Relaxed structures: P63/mmc Co(0001) on Fddd TiGe2(001)

4 cells of Co(0001) on 1 of TiGe2(001), with [2-1-10] along [110]; the film is strained by +1.7% and +0.5% in the plane and −1.2% along its normal. The learned potential PET-MAD placed the film on the substrate, for up to three pairs of terminations. DFT then relaxed up to 6 Å on each side of the interface, with the rest of the substrate held and the rest of the film rigid, and the same atoms of each slab alone.

The interface (Co24Ge12Ti6), relaxed in r2SCAN+rVV10:
42
Lattice="4.9729 0 0 2.4436 4.3312 0 0 0 35.84" pbc="T T F"
Ge 2.481 1.595 6.519
Ge 4.94 2.739 6.524
Ti 2.443 4.328 6.683
Ti 4.93 4.33 8.706
Ge 4.912 1.434 8.763
Ge 2.506 2.889 8.763
Ge 1.262 0.734 10.9
Ti 3.708 2.166 10.919
Ge 6.152 3.595 10.899
Ge 3.735 0.685 13.065
Ti 1.234 2.143 13.079
Ge 3.702 3.593 13.075
Ge 2.473 1.366 15.24
Ti 2.429 4.239 15.242
Ge 4.931 2.8 15.252
Ti 4.922 4.246 17.423
Ge 4.97 1.288 17.453
Ge 2.442 2.772 17.46
Co 1.229 1.947 19.434
Co 3.706 1.952 19.399
Co 2.446 4.129 19.522
Co 4.934 4.105 19.747
Co 2.482 2.648 21.425
Co 1.237 0.51 21.513
Co 3.76 0.512 21.509
Co 4.966 2.611 21.495
Co 1.217 1.889 23.536
Co 3.688 1.889 23.538
Co 2.43 4.042 23.52
Co 4.917 4.046 23.519
Co 1.244 0.451 25.482
Co 3.731 0.451 25.482
Co 2.466 2.617 25.482
Co 4.953 2.617 25.482
Co 1.23 1.895 27.459
Co 3.717 1.895 27.459
Co 2.452 4.061 27.459
Co 4.938 4.061 27.459
Co 1.244 0.451 29.436
Co 3.731 0.451 29.436
Co 2.466 2.617 29.436
Co 4.953 2.617 29.436

The strained slab of P63/mmc Co(0001) alone (Co24), relaxed in r2SCAN+rVV10:
24
Lattice="4.9729 0 0 2.4436 4.3312 0 0 0 23.04" pbc="T T F"
Co 1.232 1.857 6.595
Co 3.719 1.857 6.595
Co 2.454 4.022 6.595
Co 4.94 4.022 6.595
Co 1.268 0.425 8.503
Co 3.754 0.425 8.503
Co 2.49 2.591 8.503
Co 4.976 2.591 8.503
Co 1.212 1.845 10.553
Co 3.698 1.845 10.553
Co 2.434 4.01 10.553
Co 4.92 4.01 10.553
Co 1.246 0.413 12.508
Co 3.732 0.413 12.508
Co 2.468 2.578 12.508
Co 4.954 2.578 12.508
Co 1.232 1.856 14.485
Co 3.718 1.856 14.485
Co 2.454 4.022 14.485
Co 4.94 4.022 14.485
Co 1.246 0.413 16.462
Co 3.732 0.413 16.462
Co 2.468 2.578 16.462
Co 4.954 2.578 16.462
